Relaxed structures: P63/mmc Mg(0001) on Imm2 Cu2SnTe3(101)

16 cells of Mg(0001) on 3 of Cu2SnTe3(101), with [1-210] along [31-3]; the film is strained by +2.8% and +2.6% in the plane and −1.2% along its normal. The learned potential PET-MAD placed the film on the substrate, for up to three pairs of terminations. DFT then relaxed up to 6 Å on each side of the interface, with the rest of the substrate held and the rest of the film rigid, and the same atoms of each slab alone.

The interface (Cu24Mg80Sn12Te36), relaxed in r2SCAN+rVV10:
152
Lattice="-11.1628 -6.4596 0 11.1628 -6.4596 0 0 0 38.4" pbc="T T F"
Te -3.668 -10.632 7.165
Te 3.774 -10.632 7.165
Te 0.053 -8.758 7.163
Te -3.937 -6.461 7.171
Te 3.505 -6.461 7.171
Te 10.947 -6.461 7.171
Te 0.053 -4.172 7.165
Te -3.668 -2.298 7.163
Te 3.774 -2.298 7.163
Sn -8.721 -6.463 7.936
Sn -1.279 -6.463 7.936
Sn 6.163 -6.463 7.936
Cu -1.267 -10.763 8.079
Cu -4.988 -8.623 8.075
Cu 2.454 -8.623 8.075
Cu -4.988 -4.303 8.079
Cu 2.454 -4.303 8.079
Cu -1.267 -2.164 8.075
Te -1.173 -10.597 10.65
Te -4.895 -8.784 10.645
Te 2.547 -8.784 10.645
Te -4.894 -4.138 10.65
Te 2.548 -4.138 10.65
Te -1.174 -2.324 10.645
Te -8.874 -6.458 10.837
Te -1.433 -6.458 10.837
Te 6.009 -6.458 10.837
Sn -6.13 -6.46 11.52
Sn 1.312 -6.46 11.52
Sn 8.754 -6.46 11.52
Cu 1.179 -10.719 11.616
Cu -2.542 -8.66 11.616
Cu 4.9 -8.66 11.616
Cu -2.542 -4.259 11.616
Cu 4.9 -4.259 11.616
Cu 1.179 -2.2 11.616
Te 1.366 -10.593 14.162
Te -2.355 -8.786 14.162
Te 5.087 -8.786 14.162
Te -2.355 -4.134 14.162
Te 5.087 -4.134 14.162
Te 1.366 -2.326 14.162
Te 1.016 -6.457 14.366
Te 8.549 -6.459 14.385
Te -6.188 -6.46 14.491
Sn 3.792 -6.46 14.886
Cu -3.706 -10.71 15.082
Cu 3.74 -10.741 15.09
Cu -0.005 -8.697 15.072
Sn -11.019 -6.459 15.123
Cu -0.007 -4.218 15.079
Cu -3.706 -2.208 15.081
Cu 3.74 -2.178 15.09
Sn -3.387 -6.459 15.43
Te -0.171 -8.746 17.643
Te -0.183 -4.155 17.65
Te -3.715 -10.583 17.653
Te 3.51 -10.374 17.662
Te 3.396 -6.455 17.7
Te 3.505 -2.546 17.662
Te -3.723 -2.324 17.652
Te 10.971 -6.452 18.032
Sn -1.895 -6.456 18.125
Cu 2.123 -8.426 18.734
Sn -8.452 -6.459 18.747
Sn 6.14 -6.451 18.683
Cu 2.111 -4.492 18.733
Cu -1.399 -10.75 18.836
Cu -1.413 -2.143 18.84
Cu -5.492 -9.345 19.061
Te -5.081 -6.465 19.1
Cu -5.49 -3.573 19.062
Mg 0.048 -8.204 20.592
Mg 0.049 -4.732 20.597
Mg -2.856 -9.727 20.779
Mg 2.95 -9.746 20.82
Mg 2.705 -6.464 20.762
Mg 8.619 -6.467 20.754
Mg -2.856 -3.202 20.777
Mg 2.95 -3.182 20.82
Mg 0.066 -11.302 20.994
Mg -2.728 -6.465 20.951
Mg 0.067 -1.629 20.994
Mg 5.597 -8.153 21.086
Mg 5.597 -4.771 21.09
Mg -5.56 -8.098 21.316
Mg -5.561 -4.829 21.313
Mg -8.369 -6.464 21.491
Mg -1.817 -8.131 23.417
Mg 0.885 -6.467 23.399
Mg -1.818 -4.799 23.417
Mg -1.859 -11.317 23.528
Mg 0.957 -9.68 23.483
Mg 3.703 -8.042 23.518
Mg 6.572 -6.466 23.535
Mg 3.702 -4.889 23.518
Mg 0.956 -3.252 23.483
Mg -1.858 -1.615 23.53
Mg -4.561 -9.731 23.629
Mg -10.352 -6.466 23.638
Mg -4.562 -3.199 23.628
Mg -7.418 -8.18 23.655
Mg -4.578 -6.464 23.675
Mg -7.416 -4.752 23.656
Mg 0.029 -11.31 26.112
Mg -2.762 -9.695 26.112
Mg 2.819 -9.695 26.112
Mg -5.553 -8.081 26.112
Mg 0.028 -8.081 26.112
Mg 5.61 -8.081 26.112
Mg -8.344 -6.466 26.112
Mg -2.762 -6.466 26.112
Mg 2.819 -6.466 26.112
Mg 8.401 -6.466 26.112
Mg -5.553 -4.851 26.112
Mg 0.029 -4.851 26.112
Mg 5.61 -4.851 26.112
Mg -2.762 -3.236 26.112
Mg 2.819 -3.236 26.112
Mg 0.029 -1.621 26.112
Mg -1.833 -11.316 28.695
Mg -4.624 -9.701 28.695
Mg 0.958 -9.701 28.695
Mg -7.414 -8.086 28.695
Mg -1.833 -8.086 28.695
Mg 3.748 -8.086 28.695
Mg -10.205 -6.471 28.695
Mg -4.624 -6.471 28.695
Mg 0.958 -6.471 28.695
Mg 6.539 -6.471 28.695
Mg -7.414 -4.856 28.695
Mg -1.833 -4.856 28.695
Mg 3.748 -4.856 28.695
Mg -4.624 -3.241 28.695
Mg 0.958 -3.241 28.695
Mg -1.833 -1.626 28.695
Mg 0.027 -11.312 31.278
Mg -2.763 -9.697 31.278
Mg 2.818 -9.697 31.278
Mg -5.554 -8.082 31.278
Mg 0.027 -8.082 31.278
Mg 5.609 -8.082 31.278
Mg -8.345 -6.467 31.278
Mg -2.763 -6.467 31.278
Mg 2.818 -6.467 31.278
Mg 8.399 -6.467 31.278
Mg -5.554 -4.852 31.278
Mg 0.027 -4.852 31.278
Mg 5.609 -4.852 31.278
Mg -2.763 -3.237 31.278
Mg 2.818 -3.237 31.278
Mg 0.027 -1.622 31.278

The strained slab of P63/mmc Mg(0001) alone (Mg80), relaxed in r2SCAN+rVV10:
80
Lattice="-11.1628 -6.4596 0 11.1628 -6.4596 0 0 0 24" pbc="T T F"
Mg 0.028 -11.311 6.85
Mg -2.762 -9.697 6.85
Mg 0.028 -8.08 6.85
Mg 5.608 -8.081 6.849
Mg -8.344 -6.465 6.85
Mg -2.763 -6.464 6.849
Mg 2.818 -6.466 6.849
Mg -5.552 -4.851 6.85
Mg 0.028 -4.851 6.848
Mg -2.762 -3.231 6.846
Mg 2.819 -9.696 6.85
Mg -5.552 -8.08 6.851
Mg 8.401 -6.469 6.852
Mg 5.61 -4.852 6.851
Mg 2.818 -3.237 6.85
Mg 0.029 -1.621 6.851
Mg -1.835 -11.312 9.429
Mg -4.626 -9.698 9.428
Mg 0.953 -9.697 9.428
Mg -7.417 -8.083 9.429
Mg -1.837 -8.081 9.428
Mg 3.744 -8.082 9.429
Mg -10.208 -6.466 9.429
Mg -4.627 -6.467 9.429
Mg 0.954 -6.467 9.428
Mg 6.537 -6.468 9.43
Mg -7.417 -4.852 9.428
Mg -1.837 -4.851 9.426
Mg 3.744 -4.852 9.43
Mg -4.626 -3.237 9.428
Mg 0.955 -3.237 9.43
Mg -1.835 -1.623 9.43
Mg 0.029 -11.31 11.988
Mg -2.762 -9.696 11.988
Mg 2.819 -9.696 11.988
Mg -5.553 -8.081 11.988
Mg 0.029 -8.081 11.988
Mg 5.61 -8.081 11.988
Mg -8.344 -6.466 11.988
Mg -2.762 -6.466 11.988
Mg 2.819 -6.466 11.988
Mg 8.401 -6.466 11.988
Mg -5.553 -4.851 11.988
Mg 0.029 -4.851 11.988
Mg 5.61 -4.851 11.988
Mg -2.762 -3.236 11.988
Mg 2.819 -3.236 11.988
Mg 0.029 -1.621 11.988
Mg -1.833 -11.316 14.571
Mg -4.624 -9.701 14.571
Mg 0.958 -9.701 14.571
Mg -7.414 -8.086 14.571
Mg -1.833 -8.086 14.571
Mg 3.749 -8.086 14.571
Mg -10.205 -6.471 14.571
Mg -4.624 -6.471 14.571
Mg 0.958 -6.471 14.571
Mg 6.539 -6.471 14.571
Mg -7.414 -4.856 14.571
Mg -1.833 -4.856 14.571
Mg 3.748 -4.856 14.571
Mg -4.624 -3.241 14.571
Mg 0.958 -3.241 14.571
Mg -1.833 -1.626 14.571
Mg 0.027 -11.312 17.154
Mg -2.763 -9.697 17.154
Mg 2.818 -9.697 17.154
Mg -5.554 -8.082 17.154
Mg 0.027 -8.082 17.154
Mg 5.609 -8.082 17.154
Mg -8.345 -6.467 17.154
Mg -2.763 -6.467 17.154
Mg 2.818 -6.467 17.154
Mg 8.399 -6.467 17.154
Mg -5.554 -4.852 17.154
Mg 0.027 -4.852 17.154
Mg 5.609 -4.852 17.154
Mg -2.763 -3.237 17.154
Mg 2.818 -3.237 17.154
Mg 0.027 -1.622 17.154
